Relaxed structures from a DFT study of Si substituting for Al at the Σ5 (210)[001] symmetric tilt grain boundary in CsCl-type RuAl

They can include metastable forms and reference structures, such as a clean host or a free molecule. Learned potentials proposed many of the starting structures, and made any amorphous part.

A periodic cell (Al101Ru102Si), relaxed in r2SCAN with the first 36 atoms held:
204
Lattice="8.9491 0 0 0 13.3405 0 0 0 23.1187" pbc="T T T"
Al 1.492 8.792 0.239
Al 4.475 8.792 0.239
Al 7.458 8.792 0.239
Ru 0 10.866 0.193
Ru 2.983 10.866 0.193
Ru 5.966 10.866 0.193
Al 1.492 2.019 0.323
Al 4.475 2.019 0.323
Al 7.458 2.019 0.323
Ru 0 4.009 0.529
Ru 2.983 4.009 0.529
Ru 5.966 4.009 0.529
Al 1.492 5.805 1.626
Al 4.475 5.805 1.626
Al 7.458 5.805 1.626
Al 1.492 12.457 1.63
Al 4.475 12.457 1.63
Al 7.458 12.457 1.63
Ru 0 7.885 1.984
Ru 2.983 7.885 1.984
Ru 5.966 7.885 1.984
Al 1.492 3.628 21.249
Al 4.475 3.628 21.249
Al 7.458 3.628 21.249
Ru 0 8.159 21.508
Ru 2.983 8.159 21.508
Ru 5.966 8.159 21.508
Ru 0 1.497 21.608
Ru 2.983 1.497 21.608
Ru 5.966 1.497 21.608
Al 1.492 12.789 22.153
Al 4.475 12.789 22.153
Al 7.458 12.789 22.153
Ru 1.492 6.187 22.344
Ru 4.475 6.187 22.344
Ru 7.458 6.187 22.344
Ru 0 1.168 2.052
Ru 2.983 1.168 2.053
Ru 5.966 1.168 2.052
Al 1.492 3.219 2.716
Al 4.475 3.219 2.716
Al 7.458 3.219 2.716
Al 1.492 9.859 2.74
Al 4.477 9.86 2.738
Al 7.456 9.86 2.738
Ru 2.985 5.171 3.466
Ru 5.966 5.167 3.468
Ru 8.948 5.171 3.466
Ru 0 11.795 3.463
Ru 2.984 11.795 3.463
Ru 5.966 11.797 3.463
Al 1.492 0.492 4.095
Al 4.476 0.492 4.095
Al 7.457 0.492 4.095
Al 1.492 7.197 4.069
Al 4.469 7.199 4.063
Al 7.463 7.199 4.063
Ru 2.986 2.486 4.709
Ru 5.966 2.492 4.71
Ru 8.947 2.486 4.709
Ru 2.987 9.165 4.723
Ru 5.966 9.167 4.726
Ru 8.947 9.165 4.723
Al 1.492 4.447 5.418
Al 4.47 4.461 5.452
Al 7.463 4.461 5.452
Al 1.492 11.11 5.519
Al 4.476 11.109 5.522
Al 7.457 11.109 5.522
Ru 5.966 6.507 6.045
Ru 0.028 6.491 6.097
Ru 2.955 6.491 6.097
Ru 0.001 13.133 6.078
Ru 2.983 13.133 6.078
Ru 5.967 13.136 6.078
Al 1.492 1.822 6.704
Al 4.468 1.824 6.702
Al 7.464 1.824 6.702
Al 1.491 8.52 6.686
Al 4.474 8.489 6.706
Al 7.458 8.489 6.707
Ru 0.032 3.833 7.445
Ru 2.95 3.833 7.444
Ru 5.966 3.791 7.434
Ru 2.985 10.394 7.554
Ru 5.966 10.395 7.554
Ru 8.948 10.395 7.554
Si 1.492 5.809 7.936
Al 4.508 5.819 7.966
Al 7.424 5.819 7.966
Al 1.492 12.48 8.037
Al 4.476 12.482 8.036
Al 7.457 12.482 8.036
Ru 2.986 1.169 8.724
Ru 5.966 1.168 8.723
Ru 8.946 1.168 8.724
Ru 0.032 7.742 8.777
Ru 2.951 7.742 8.777
Ru 5.966 7.787 8.824
Al 1.492 3.051 9.482
Al 4.475 3.089 9.451
Al 7.458 3.089 9.451
Al 1.492 9.7 9.68
Al 4.46 9.7 9.683
Al 7.473 9.7 9.682
Ru 0.035 5.188 9.901
Ru 2.949 5.188 9.901
Ru 5.967 5.185 9.957
Ru 0 11.838 10.046
Ru 2.984 11.838 10.046
Ru 5.966 11.833 10.043
Al 1.492 0.538 10.591
Al 4.48 0.548 10.591
Al 7.453 0.548 10.591
Ru 4.424 7.147 10.782
Ru 7.506 7.147 10.782
Ru 1.492 7.158 10.798
Ru 0.001 2.474 11.744
Ru 2.981 2.474 11.744
Ru 5.966 2.487 11.753
Al 1.492 4.554 11.791
Al 4.456 4.555 11.785
Al 7.476 4.555 11.785
Al 1.492 11.324 11.88
Al 4.476 11.321 11.88
Al 7.456 11.321 11.88
Ru 0.002 9.335 12.092
Ru 2.98 9.335 12.092
Ru 5.966 9.326 12.072
Al 1.491 0.883 13.188
Al 4.475 0.884 13.187
Al 7.456 0.883 13.187
Al 1.492 7.542 13.194
Al 4.474 7.539 13.182
Al 7.458 7.539 13.182
Ru 0.002 5.462 13.541
Ru 2.982 5.462 13.54
Ru 5.966 5.456 13.527
Ru 2.984 12.175 13.608
Ru 5.966 12.172 13.609
Ru 8.948 12.175 13.608
Al 1.492 3.481 14.291
Al 4.477 3.481 14.285
Al 7.455 3.481 14.285
Al 1.491 10.126 14.276
Al 4.474 10.123 14.271
Al 7.458 10.123 14.271
Ru 2.983 1.545 15.021
Ru 5.965 1.543 15.021
Ru 8.948 1.545 15.021
Ru 2.985 8.176 15.027
Ru 5.966 8.175 15.021
Ru 8.947 8.176 15.027
Al 1.492 6.14 15.618
Al 4.478 6.139 15.612
Al 7.455 6.139 15.612
Al 1.491 12.848 15.652
Al 4.474 12.848 15.653
Al 7.458 12.848 15.653
Ru -0.001 4.171 16.277
Ru 2.985 4.171 16.277
Ru 5.966 4.171 16.276
Ru -0.001 10.851 16.265
Ru 2.984 10.851 16.265
Ru 5.966 10.851 16.264
Al 1.492 8.882 17.01
Al 4.476 8.882 17.009
Al 7.456 8.882 17.009
Al 1.492 2.232 17.08
Al 4.475 2.231 17.08
Al 7.457 2.231 17.08
Ru 0 0.207 17.636
Ru 2.983 0.207 17.636
Ru 5.966 0.207 17.636
Ru -0.001 6.834 17.61
Ru 2.984 6.834 17.61
Ru 5.966 6.834 17.61
Al 1.492 4.844 18.258
Al 4.476 4.844 18.259
Al 7.458 4.844 18.259
Al 1.492 11.522 18.258
Al 4.475 11.522 18.258
Al 7.457 11.522 18.258
Ru 0 9.544 18.998
Ru 2.984 9.544 18.998
Ru 5.966 9.544 18.998
Ru 0.001 2.942 19.111
Ru 2.983 2.942 19.111
Ru 5.967 2.942 19.111
Al 1.492 7.518 19.525
Al 4.475 7.518 19.525
Al 7.458 7.518 19.526
Al 1.492 0.859 19.596
Al 4.475 0.859 19.596
Al 7.458 0.859 19.596
Ru 0 12.173 20.284
Ru 2.983 12.173 20.284
Ru 5.966 12.173 20.284
Ru 0 5.553 20.362
Ru 2.983 5.553 20.362
Ru 5.966 5.553 20.362
Al 1.492 10.256 21.021
Al 4.475 10.256 21.021
Al 7.458 10.256 21.021

A periodic cell (Al101Ru102Si), relaxed in r2SCAN with the first 36 atoms held:
204
Lattice="8.9491 0 0 0 13.3405 0 0 0 23.1187" pbc="T T T"
Al 1.492 8.792 0.239
Al 4.475 8.792 0.239
Al 7.458 8.792 0.239
Ru 0 10.866 0.193
Ru 2.983 10.866 0.193
Ru 5.966 10.866 0.193
Al 1.492 2.019 0.323
Al 4.475 2.019 0.323
Al 7.458 2.019 0.323
Ru 0 4.009 0.529
Ru 2.983 4.009 0.529
Ru 5.966 4.009 0.529
Al 1.492 5.805 1.626
Al 4.475 5.805 1.626
Al 7.458 5.805 1.626
Al 1.492 12.457 1.63
Al 4.475 12.457 1.63
Al 7.458 12.457 1.63
Ru 0 7.885 1.984
Ru 2.983 7.885 1.984
Ru 5.966 7.885 1.984
Al 1.492 3.628 21.249
Al 4.475 3.628 21.249
Al 7.458 3.628 21.249
Ru 0 8.159 21.508
Ru 2.983 8.159 21.508
Ru 5.966 8.159 21.508
Ru 0 1.497 21.608
Ru 2.983 1.497 21.608
Ru 5.966 1.497 21.608
Al 1.492 12.789 22.153
Al 4.475 12.789 22.153
Al 7.458 12.789 22.153
Ru 1.492 6.187 22.344
Ru 4.475 6.187 22.344
Ru 7.458 6.187 22.344
Ru 0.001 1.166 2.054
Ru 2.983 1.166 2.054
Ru 5.966 1.166 2.054
Al 1.492 3.217 2.716
Al 4.476 3.217 2.715
Al 7.457 3.217 2.715
Al 1.492 9.86 2.74
Al 4.475 9.858 2.742
Al 7.458 9.858 2.742
Ru 0 5.164 3.466
Ru 2.984 5.164 3.466
Ru 5.966 5.166 3.465
Ru -0.001 11.798 3.464
Ru 2.984 11.798 3.464
Ru 5.966 11.795 3.464
Al 1.492 0.485 4.105
Al 4.468 0.487 4.098
Al 7.465 0.487 4.098
Al 1.492 7.198 4.06
Al 4.476 7.199 4.061
Al 7.457 7.199 4.061
Ru 2.985 2.481 4.707
Ru 5.966 2.483 4.707
Ru 8.947 2.481 4.707
Ru 0 9.164 4.727
Ru 2.984 9.164 4.727
Ru 5.966 9.168 4.732
Al 1.492 4.456 5.449
Al 4.476 4.457 5.449
Al 7.457 4.457 5.449
Al 1.492 11.096 5.489
Al 4.468 11.108 5.522
Al 7.465 11.108 5.522
Ru 0.001 6.504 6.055
Ru 2.981 6.504 6.055
Ru 5.966 6.509 6.055
Ru 0.028 13.112 6.121
Ru 2.956 13.112 6.121
Ru 5.966 13.129 6.066
Al 1.492 1.84 6.687
Al 4.472 1.808 6.7
Al 7.46 1.808 6.7
Al 1.492 8.495 6.716
Al 4.462 8.498 6.713
Al 7.47 8.498 6.713
Ru 2.986 3.786 7.438
Ru 5.966 3.789 7.435
Ru 8.946 3.786 7.438
Ru 5.966 10.389 7.545
Ru 0.033 10.44 7.555
Ru 2.95 10.441 7.554
Al 1.492 5.816 7.968
Al 4.475 5.817 7.965
Al 7.458 5.817 7.965
Si 1.492 12.486 8.017
Al 4.512 12.474 8.034
Al 7.42 12.473 8.034
Ru 0.024 1.119 8.709
Ru 2.96 1.119 8.709
Ru 5.966 1.163 8.725
Ru 2.987 7.78 8.813
Ru 5.966 7.782 8.811
Ru 8.945 7.78 8.813
Al 1.492 3.068 9.447
Al 4.465 3.066 9.452
Al 7.468 3.066 9.452
Al 1.492 9.663 9.716
Al 4.471 9.712 9.672
Al 7.461 9.712 9.672
Ru 2.985 5.167 9.946
Ru 5.967 5.163 9.939
Ru 8.948 5.167 9.945
Ru 0.032 11.842 9.998
Ru 2.952 11.842 9.998
Ru 5.966 11.836 10.057
Al 4.468 0.536 10.586
Al 7.465 0.536 10.586
Al 1.492 0.555 10.615
Ru 1.491 7.124 10.799
Ru 4.483 7.131 10.791
Ru 7.448 7.131 10.791
Ru -0.001 2.459 11.729
Ru 2.983 2.459 11.729
Ru 5.966 2.457 11.724
Al 1.492 4.531 11.795
Al 4.478 4.533 11.795
Al 7.454 4.533 11.795
Al 1.491 11.328 11.874
Al 4.452 11.327 11.868
Al 7.48 11.327 11.868
Ru 0.001 9.336 12.076
Ru 2.981 9.337 12.077
Ru 5.966 9.343 12.07
Al 1.491 0.894 13.197
Al 4.474 0.89 13.185
Al 7.458 0.89 13.185
Al 1.492 7.544 13.185
Al 4.475 7.547 13.181
Al 7.457 7.546 13.181
Ru 0 5.461 13.533
Ru 2.983 5.461 13.533
Ru 5.966 5.463 13.536
Ru 0.003 12.18 13.609
Ru 2.979 12.18 13.608
Ru 5.966 12.18 13.584
Al 1.492 3.49 14.305
Al 4.475 3.489 14.304
Al 7.458 3.489 14.304
Al 1.492 10.128 14.267
Al 4.478 10.132 14.264
Al 7.454 10.132 14.264
Ru 2.985 1.548 15.024
Ru 5.965 1.548 15.02
Ru 8.946 1.548 15.024
Ru 2.984 8.182 15.021
Ru 5.966 8.182 15.021
Ru 8.948 8.182 15.021
Al 1.492 6.145 15.612
Al 4.474 6.145 15.612
Al 7.458 6.145 15.612
Al 4.478 12.849 15.647
Al 7.454 12.849 15.647
Al 1.491 12.851 15.655
Ru 0 4.178 16.283
Ru 2.983 4.178 16.283
Ru 5.966 4.178 16.283
Ru 2.984 10.855 16.261
Ru 5.966 10.855 16.26
Ru 8.948 10.855 16.261
Al 1.492 8.886 17.007
Al 4.475 8.885 17.007
Al 7.458 8.885 17.007
Al 1.492 2.235 17.082
Al 4.476 2.235 17.082
Al 7.457 2.235 17.082
Ru 2.984 0.21 17.635
Ru 5.966 0.209 17.634
Ru 8.947 0.21 17.635
Ru 0.001 6.838 17.609
Ru 2.983 6.838 17.609
Ru 5.966 6.838 17.608
Al 1.492 4.849 18.262
Al 4.475 4.849 18.262
Al 7.458 4.849 18.262
Al 1.492 11.525 18.256
Al 4.475 11.525 18.256
Al 7.458 11.525 18.256
Ru 0 9.547 18.997
Ru 2.983 9.547 18.997
Ru 5.966 9.547 18.997
Ru 0.001 2.944 19.112
Ru 2.984 2.944 19.112
Ru 5.967 2.944 19.112
Al 1.492 7.522 19.524
Al 4.475 7.521 19.524
Al 7.458 7.521 19.524
Al 1.492 0.86 19.595
Al 4.475 0.86 19.596
Al 7.457 0.86 19.596
Ru 0 12.174 20.283
Ru 2.983 12.175 20.283
Ru 5.966 12.174 20.284
Ru 0 5.555 20.363
Ru 2.983 5.555 20.363
Ru 5.966 5.555 20.363
Al 1.492 10.257 21.02
Al 4.475 10.257 21.02
Al 7.458 10.257 21.02

A periodic cell (Al101Ru102Si), relaxed in r2SCAN with the first 36 atoms held:
204
Lattice="8.9491 0 0 0 13.3405 0 0 0 23.1187" pbc="T T T"
Al 1.492 8.792 0.239
Al 4.475 8.792 0.239
Al 7.458 8.792 0.239
Ru 0 10.866 0.193
Ru 2.983 10.866 0.193
Ru 5.966 10.866 0.193
Al 1.492 2.019 0.323
Al 4.475 2.019 0.323
Al 7.458 2.019 0.323
Ru 0 4.009 0.529
Ru 2.983 4.009 0.529
Ru 5.966 4.009 0.529
Al 1.492 5.805 1.626
Al 4.475 5.805 1.626
Al 7.458 5.805 1.626
Al 1.492 12.457 1.63
Al 4.475 12.457 1.63
Al 7.458 12.457 1.63
Ru 0 7.885 1.984
Ru 2.983 7.885 1.984
Ru 5.966 7.885 1.984
Al 1.492 3.628 21.249
Al 4.475 3.628 21.249
Al 7.458 3.628 21.249
Ru 0 8.159 21.508
Ru 2.983 8.159 21.508
Ru 5.966 8.159 21.508
Ru 0 1.497 21.608
Ru 2.983 1.497 21.608
Ru 5.966 1.497 21.608
Al 1.492 12.789 22.153
Al 4.475 12.789 22.153
Al 7.458 12.789 22.153
Ru 1.492 6.187 22.344
Ru 4.475 6.187 22.344
Ru 7.458 6.187 22.344
Ru 0 1.167 2.051
Ru 2.983 1.167 2.051
Ru 5.966 1.167 2.052
Al 1.492 3.219 2.716
Al 4.473 3.218 2.716
Al 7.459 3.218 2.716
Al 1.492 9.855 2.745
Al 4.476 9.856 2.745
Al 7.456 9.856 2.745
Ru 0 5.168 3.469
Ru 2.984 5.168 3.469
Ru 5.966 5.166 3.467
Ru 0 11.792 3.462
Ru 2.984 11.792 3.462
Ru 5.966 11.793 3.463
Al 1.492 0.489 4.092
Al 4.476 0.491 4.092
Al 7.457 0.491 4.092
Al 1.492 7.199 4.063
Al 4.476 7.198 4.064
Al 7.457 7.198 4.064
Ru 0.001 2.486 4.708
Ru 2.983 2.486 4.708
Ru 5.966 2.487 4.707
Ru 2.986 9.163 4.732
Ru 5.966 9.163 4.736
Ru 8.948 9.163 4.732
Al 1.492 4.459 5.452
Al 4.475 4.458 5.452
Al 7.458 4.458 5.452
Al 1.492 11.101 5.521
Al 4.473 11.101 5.524
Al 7.46 11.101 5.524
Ru 2.984 6.504 6.067
Ru 5.966 6.506 6.063
Ru 8.948 6.504 6.067
Ru 2.987 13.124 6.071
Ru 5.967 13.125 6.075
Ru 8.946 13.124 6.071
Al 1.492 1.811 6.701
Al 4.475 1.812 6.702
Al 7.458 1.812 6.702
Al 1.492 8.474 6.697
Al 4.468 8.489 6.728
Al 7.464 8.489 6.727
Ru 0.002 3.79 7.437
Ru 2.981 3.79 7.437
Ru 5.966 3.791 7.435
Ru 5.966 10.393 7.547
Ru 0.026 10.38 7.577
Ru 2.958 10.38 7.577
Al 1.492 5.835 7.98
Al 4.468 5.826 7.974
Al 7.465 5.826 7.974
Al 1.492 12.501 8.013
Al 4.476 12.467 8.034
Al 7.457 12.467 8.034
Ru -0.001 1.142 8.726
Ru 2.985 1.142 8.726
Ru 5.966 1.149 8.722
Ru 5.966 7.77 8.827
Ru 0.03 7.833 8.88
Ru 2.951 7.833 8.882
Al 1.492 3.057 9.454
Al 4.472 3.058 9.451
Al 7.46 3.058 9.451
Si 1.492 9.73 9.652
Al 4.519 9.701 9.69
Al 7.413 9.701 9.69
Ru 5.967 5.144 9.934
Ru 2.985 5.156 9.937
Ru 8.948 5.154 9.936
Ru 0.022 11.779 10.023
Ru 2.962 11.779 10.023
Ru 5.966 11.843 10.056
Al 1.492 0.517 10.59
Al 4.469 0.531 10.592
Al 7.464 0.531 10.592
Ru 1.488 7.078 10.845
Ru 4.49 7.094 10.809
Ru 7.444 7.094 10.808
Ru 0 2.451 11.73
Ru 2.982 2.451 11.73
Ru 5.966 2.457 11.738
Al 1.492 4.525 11.793
Al 4.474 4.523 11.793
Al 7.459 4.523 11.793
Al 1.492 11.326 11.886
Al 4.461 11.326 11.877
Al 7.471 11.327 11.877
Ru 0.017 9.322 11.972
Ru 2.966 9.321 11.969
Ru 5.966 9.357 12.074
Al 1.491 0.888 13.187
Al 4.473 0.887 13.187
Al 7.458 0.887 13.187
Al 1.492 7.553 13.194
Al 4.475 7.557 13.176
Al 7.457 7.557 13.176
Ru 0.001 5.464 13.529
Ru 2.983 5.464 13.529
Ru 5.966 5.465 13.524
Ru 0.003 12.173 13.612
Ru 2.979 12.173 13.612
Ru 5.966 12.177 13.595
Al 1.492 3.489 14.302
Al 4.476 3.489 14.3
Al 7.457 3.489 14.3
Al 1.491 10.126 14.268
Al 4.481 10.129 14.266
Al 7.451 10.129 14.266
Ru 0 1.546 15.021
Ru 2.983 1.546 15.021
Ru 5.966 1.548 15.019
Ru 2.985 8.187 15.014
Ru 5.966 8.181 15.017
Ru 8.947 8.186 15.014
Al 1.492 6.144 15.609
Al 4.475 6.144 15.606
Al 7.457 6.144 15.606
Al 1.491 12.852 15.658
Al 4.479 12.851 15.652
Al 7.453 12.851 15.652
Ru 0 4.178 16.279
Ru 2.984 4.177 16.279
Ru 5.967 4.179 16.279
Ru 2.985 10.855 16.26
Ru 5.966 10.856 16.265
Ru 8.948 10.855 16.26
Al 1.492 8.887 17.005
Al 4.476 8.886 17.006
Al 7.457 8.886 17.006
Al 1.492 2.235 17.08
Al 4.475 2.235 17.08
Al 7.457 2.235 17.08
Ru 2.984 0.21 17.637
Ru 5.966 0.211 17.637
Ru 8.948 0.21 17.637
Ru 0 6.841 17.604
Ru 2.984 6.841 17.604
Ru 5.967 6.839 17.606
Al 1.492 4.851 18.258
Al 4.475 4.851 18.259
Al 7.459 4.851 18.259
Al 1.492 11.525 18.255
Al 4.474 11.525 18.257
Al 7.458 11.525 18.257
Ru 0.001 9.547 18.996
Ru 2.983 9.547 18.996
Ru 5.967 9.547 18.997
Ru 0.001 2.945 19.11
Ru 2.984 2.945 19.11
Ru 5.967 2.946 19.111
Al 1.492 7.521 19.522
Al 4.475 7.521 19.523
Al 7.458 7.521 19.523
Al 1.492 0.862 19.596
Al 4.475 0.862 19.596
Al 7.458 0.862 19.596
Ru 0.001 12.175 20.284
Ru 2.983 12.175 20.284
Ru 5.966 12.175 20.284
Ru 0.001 5.555 20.361
Ru 2.983 5.555 20.361
Ru 5.966 5.554 20.362
Al 1.492 10.257 21.02
Al 4.475 10.257 21.021
Al 7.458 10.257 21.021

A slab (Al101Ru102Si, net moment 1.7 μB), relaxed in r2SCAN with the first 36 atoms held:
204
Lattice="8.9491 0 0 0 13.3405 0 0 0 34.93" pbc="T T F"
Al 1.495 3.651 14.6
Al 4.478 3.651 14.6
Al 7.461 3.651 14.6
Ru 0.003 8.196 14.879
Ru 2.986 8.196 14.879
Ru 5.969 8.196 14.879
Ru 0.003 1.522 14.97
Ru 2.986 1.522 14.97
Ru 5.969 1.522 14.97
Al 1.495 12.817 15.51
Al 4.478 12.817 15.51
Al 7.461 12.817 15.51
Ru 1.495 6.225 15.707
Ru 4.478 6.225 15.707
Ru 7.461 6.225 15.707
Ru 0.003 10.901 16.637
Ru 2.986 10.901 16.637
Ru 5.969 10.901 16.637
Al 1.495 8.833 16.731
Al 4.478 8.833 16.731
Al 7.461 8.833 16.731
Al 1.495 2.046 16.805
Al 4.478 2.046 16.805
Al 7.461 2.046 16.805
Ru 0.003 4.036 16.999
Ru 2.986 4.036 16.999
Ru 5.969 4.036 16.999
Al 1.495 5.83 18.106
Al 4.478 5.83 18.106
Al 7.461 5.83 18.106
Al 1.495 12.474 18.094
Al 4.478 12.474 18.094
Al 7.461 12.474 18.094
Ru 0.003 7.904 18.471
Ru 2.986 7.904 18.471
Ru 5.969 7.904 18.471
Al 1.495 0.675 6.5
Al 4.476 0.704 6.539
Al 7.462 0.704 6.539
Al 1.494 7.279 6.508
Al 4.454 7.291 6.504
Al 7.485 7.291 6.504
Ru 5.969 5.441 7.013
Ru 5.968 12.149 7.029
Ru 2.991 12.153 7.023
Ru 8.947 12.153 7.023
Ru 0.037 5.358 7.057
Ru 2.951 5.357 7.057
Al 1.494 10.196 7.689
Al 4.478 10.189 7.694
Al 7.46 10.189 7.694
Al 4.525 3.518 7.756
Al 7.414 3.519 7.756
Si 1.494 3.567 7.888
Ru 5.969 1.548 8.336
Ru 0.037 1.63 8.281
Ru 2.952 1.631 8.281
Ru 0.006 8.204 8.264
Ru 2.983 8.203 8.264
Ru 5.969 8.208 8.262
Al 1.494 6.188 9.028
Al 4.479 6.161 9
Al 7.459 6.161 9
Al 1.494 12.878 9.014
Al 4.465 12.867 9.024
Al 7.473 12.866 9.024
Ru 0.011 4.18 9.714
Ru 2.978 4.179 9.714
Ru 5.969 4.181 9.73
Ru 0.006 10.864 9.662
Ru 2.983 10.864 9.661
Ru 5.969 10.868 9.663
Al 1.495 8.873 10.319
Al 4.479 8.876 10.314
Al 7.46 8.876 10.314
Al 1.494 2.223 10.447
Al 4.474 2.224 10.416
Al 7.465 2.224 10.416
Ru 0.004 0.225 10.99
Ru 2.985 0.226 10.99
Ru 5.97 0.221 10.998
Ru 2.991 6.857 10.976
Ru 5.969 6.861 10.971
Ru 8.948 6.857 10.976
Al 1.495 11.548 11.631
Al 4.476 11.547 11.632
Al 7.462 11.547 11.632
Al 1.495 4.876 11.666
Al 4.483 4.878 11.671
Al 7.456 4.878 11.671
Ru 0.003 9.561 12.332
Ru 2.987 9.561 12.332
Ru 5.97 9.562 12.331
Ru 0.001 2.959 12.472
Ru 2.99 2.959 12.472
Ru 5.97 2.954 12.471
Al 1.495 7.556 12.889
Al 4.48 7.558 12.89
Al 7.459 7.558 12.89
Al 1.495 0.887 12.957
Al 4.478 0.886 12.955
Al 7.461 0.886 12.955
Ru 0.003 12.205 13.642
Ru 2.986 12.205 13.641
Ru 5.969 12.203 13.643
Ru 0.004 5.593 13.733
Ru 2.987 5.593 13.733
Ru 5.97 5.594 13.734
Al 1.495 10.281 14.359
Al 4.477 10.281 14.36
Al 7.461 10.281 14.36
Ru 0.003 1.187 18.533
Ru 2.986 1.187 18.533
Ru 5.969 1.187 18.533
Al 1.495 3.24 19.198
Al 4.478 3.24 19.198
Al 7.461 3.24 19.198
Al 1.495 9.863 19.255
Al 4.478 9.864 19.253
Al 7.46 9.864 19.253
Ru 0.004 5.19 19.944
Ru 2.987 5.19 19.944
Ru 5.97 5.19 19.943
Ru 0.004 11.814 19.919
Ru 2.987 11.814 19.919
Ru 5.97 11.814 19.918
Al 1.495 0.504 20.577
Al 4.478 0.504 20.577
Al 7.461 0.504 20.577
Al 1.495 7.21 20.563
Al 4.478 7.21 20.562
Al 7.461 7.21 20.562
Ru 0.004 2.505 21.189
Ru 2.986 2.505 21.189
Ru 5.969 2.506 21.188
Ru 0.002 9.169 21.229
Ru 2.989 9.169 21.229
Ru 5.97 9.168 21.23
Al 1.495 4.488 21.914
Al 4.479 4.487 21.914
Al 7.46 4.487 21.914
Al 1.495 11.144 21.946
Al 4.479 11.144 21.946
Al 7.461 11.144 21.946
Ru 0.002 6.517 22.575
Ru 2.988 6.516 22.575
Ru 5.97 6.516 22.573
Ru 0.004 13.147 22.566
Ru 2.986 13.147 22.566
Ru 5.97 13.147 22.566
Al 1.495 1.827 23.182
Al 4.48 1.827 23.181
Al 7.459 1.827 23.181
Al 1.495 8.498 23.22
Al 4.483 8.495 23.232
Al 7.457 8.495 23.232
Ru 0.001 3.82 23.885
Ru 2.988 3.82 23.885
Ru 5.969 3.822 23.887
Ru 0.004 10.452 23.941
Ru 2.987 10.452 23.941
Ru 5.97 10.454 23.944
Al 1.495 5.826 24.502
Al 4.482 5.831 24.51
Al 7.457 5.831 24.51
Al 1.496 12.466 24.57
Al 4.479 12.463 24.568
Al 7.461 12.463 24.568
Ru 0.001 1.12 25.17
Ru 2.99 1.121 25.17
Ru 5.97 1.118 25.172
Ru 0.015 7.796 25.363
Ru 2.977 7.796 25.363
Ru 5.97 7.791 25.382
Al 1.496 3.06 25.828
Al 4.489 3.072 25.835
Al 7.452 3.072 25.835
Al 1.496 9.878 25.921
Al 4.478 9.861 25.924
Al 7.463 9.861 25.924
Ru 0.009 5.103 26.472
Ru 2.983 5.103 26.471
Ru 5.97 5.136 26.498
Ru 0.001 11.91 26.662
Ru 2.992 11.91 26.662
Ru 5.971 11.903 26.663
Al 1.496 0.567 27.178
Al 4.482 0.569 27.184
Al 7.459 0.569 27.184
Ru 1.496 7.078 27.326
Ru 4.419 7.084 27.335
Ru 7.521 7.084 27.335
Ru 0.005 2.545 27.848
Ru 2.987 2.545 27.848
Ru 5.971 2.547 27.859
Ru 0.022 9.133 27.889
Ru 2.971 9.133 27.889
Ru 5.971 9.09 27.878
Al 1.496 4.474 28.375
Al 4.473 4.477 28.381
Al 7.468 4.477 28.381
Al 4.485 11.037 28.425
Al 7.456 11.037 28.425
Al 1.496 11.072 28.432
